Relaxed point defects in CuZn2InSe4 (I-42m)

Each is one defect in a periodic cell, named by the atoms that it adds and removes. Nearby atoms may have rearranged, and its site needn't be the most stable one. Unless it was free, the lattice is the bulk crystal's, which may come from another functional.

One Se vacancy (Cu8In8Se31Zn16), relaxed in r2SCAN:
63
Lattice="-11.469 0 0 0 -11.469 0 17.2035 17.2035 11.497" pbc="T T T"
Cu -5.782 -5.786 0.013
In -8.62 -2.911 0.001
In -9.197 -8.827 0.525
Se -7.177 -7.162 1.41
Se -1.344 -7.083 1.431
Se -7.044 -1.38 1.433
Se -4.379 -4.415 1.452
Se 1.361 -4.429 1.472
Se -1.356 -1.361 1.484
Se -4.393 1.351 1.463
Zn 0.254 2.874 2.586
Zn -0.003 -2.929 2.828
Zn -5.766 2.912 2.801
Zn -2.861 -5.763 2.867
Zn 2.961 -5.751 2.866
Zn -5.684 -2.894 2.872
Zn -2.846 0.062 2.872
Zn 3.177 -0.339 3.182
Se -1.351 1.578 4.115
Se 1.55 4.218 4.236
Se -1.519 -4.233 4.259
Se 4.235 -4.196 4.287
Se 1.457 -1.553 4.29
Se -4.188 -1.489 4.253
Se 4.23 1.512 4.28
Se -4.22 4.19 4.252
Cu -2.866 -2.869 5.736
Cu -2.77 2.845 5.66
Cu 2.848 2.866 5.749
In 0.011 5.712 5.724
In 5.759 5.732 5.737
In -0.029 0.044 5.755
In 5.78 0.003 5.778
Cu 2.834 8.577 5.784
Se 1.509 1.525 7.233
Se 7.321 1.525 7.197
Se 4.218 4.223 7.205
Se 9.946 4.235 7.218
Se 7.259 7.251 7.214
Se 4.217 9.957 7.208
Se 9.945 9.959 7.212
Se 1.439 7.263 7.262
Zn 5.75 2.856 8.576
Zn 11.451 2.886 8.622
Zn 2.839 5.739 8.592
Zn 5.785 8.657 8.613
Zn 2.859 11.456 8.62
Zn 8.665 5.809 8.657
Zn 11.331 8.568 8.738
Zn 8.592 11.425 8.665
Se 7.125 4.363 9.984
Se 12.79 4.414 10.021
Se 4.362 7.128 9.969
Se 12.796 10.111 10.01
Se 4.382 12.835 9.991
Se 10.123 12.816 10.02
Se 7.119 10.069 10.055
Se 9.896 7.204 10.209
Cu 5.43 5.439 11.183
Cu 11.417 5.827 11.424
Cu 5.742 11.456 11.434
In 14.312 8.61 11.487
In 14.315 14.338 11.465
